Relaxed structures: Au(111) on HfO2(001) (baddeleyite structure)

The metal film is strained to fit the substrate, and the learned potential PET-MAD placed it. DFT then relaxed the substrate's upper half and the film's two nearest planes, with the rest of the film rigid.

The substrate's slab alone (24 Hf and 48 O atoms), relaxed in r2SCAN+rVV10:
72
Lattice="0 5.1839 0 -15.2769 0 0 0 0 30.0712" pbc="T T F"
O -13.789 1.514 5.5
O -8.697 1.514 5.5
O -3.605 1.514 5.5
O -11.482 4.166 5.854
O -6.39 4.166 5.854
O -1.298 4.166 5.854
Hf -15.009 0.239 6.414
Hf -9.917 0.239 6.414
Hf -4.824 0.239 6.414
Hf -12.654 2.763 6.657
Hf -7.562 2.763 6.657
Hf -2.47 2.763 6.657
O -11.149 1.546 7.155
O -6.056 1.546 7.155
O -0.964 1.546 7.155
O -14.238 3.871 7.583
O -9.146 3.871 7.583
O -4.054 3.871 7.583
O -13.869 1.202 8.057
O -8.776 1.202 8.057
O -3.684 1.202 8.057
O -11.921 3.508 8.587
O -6.828 3.508 8.587
O -1.736 3.508 8.587
Hf -10.248 2.372 8.974
Hf -5.155 2.372 8.974
Hf -0.063 2.372 8.974
Hf -13.104 4.947 9.362
Hf -8.012 4.947 9.362
Hf -2.92 4.947 9.362
O -11.449 0.927 9.732
O -6.357 0.927 9.732
O -1.264 0.927 9.732
O -14.69 3.844 10.377
O -9.597 3.844 10.377
O -4.505 3.844 10.377
O -14.221 1.32 10.68
O -9.128 1.32 10.68
O -4.036 1.32 10.68
O -12.332 4.242 11.218
O -7.24 4.242 11.218
O -2.148 4.242 11.218
Hf -10.695 0.235 11.625
Hf -5.603 0.235 11.625
Hf -0.511 0.235 11.625
Hf -13.542 2.82 12.007
Hf -8.45 2.82 12.007
Hf -3.358 2.82 12.007
O -11.88 1.668 12.402
O -6.787 1.668 12.402
O -1.695 1.668 12.402
O -15.01 3.987 12.916
O -9.918 3.987 12.916
O -4.825 3.987 12.916
O -14.655 1.32 13.426
O -9.562 1.32 13.426
O -4.47 1.32 13.426
O -12.634 3.656 13.817
O -7.542 3.656 13.817
O -2.449 3.656 13.817
Hf -11.142 2.424 14.332
Hf -6.05 2.424 14.332
Hf -0.957 2.424 14.332
Hf -13.873 4.953 14.572
Hf -8.781 4.953 14.572
Hf -3.688 4.953 14.572
O -12.315 1.029 15.141
O -7.223 1.029 15.141
O -2.131 1.029 15.141
O -15.095 3.678 15.48
O -10.003 3.678 15.48
O -4.911 3.678 15.48

The strained film alone (40 Au atoms), relaxed in r2SCAN+rVV10:
40
Lattice="0 5.1839 0 -15.2769 0 0 0 0 30.0712" pbc="T T F"
Au -12.761 1.906 17.815
Au -9.706 1.906 17.815
Au -6.651 1.907 17.815
Au -3.595 1.907 17.815
Au -0.54 1.907 17.815
Au -14.289 4.498 17.815
Au -11.234 4.498 17.815
Au -8.178 4.498 17.815
Au -5.123 4.498 17.815
Au -2.068 4.498 17.815
Au -14.288 1.066 20.065
Au -11.233 1.066 20.065
Au -8.178 1.066 20.065
Au -5.122 1.066 20.065
Au -2.067 1.066 20.065
Au -12.761 3.658 20.065
Au -9.705 3.658 20.065
Au -6.65 3.658 20.065
Au -3.595 3.658 20.065
Au -0.539 3.658 20.065
Au -12.757 0.226 22.3
Au -9.702 0.226 22.3
Au -6.647 0.226 22.3
Au -3.591 0.226 22.3
Au -0.536 0.226 22.3
Au -14.285 2.818 22.3
Au -11.23 2.818 22.3
Au -8.174 2.818 22.3
Au -5.119 2.818 22.3
Au -2.064 2.818 22.3
Au -12.757 1.954 24.667
Au -9.702 1.954 24.667
Au -6.647 1.954 24.667
Au -3.591 1.954 24.667
Au -0.536 1.954 24.667
Au -14.285 4.546 24.667
Au -11.23 4.546 24.667
Au -8.174 4.546 24.667
Au -5.119 4.546 24.667
Au -2.064 4.546 24.667
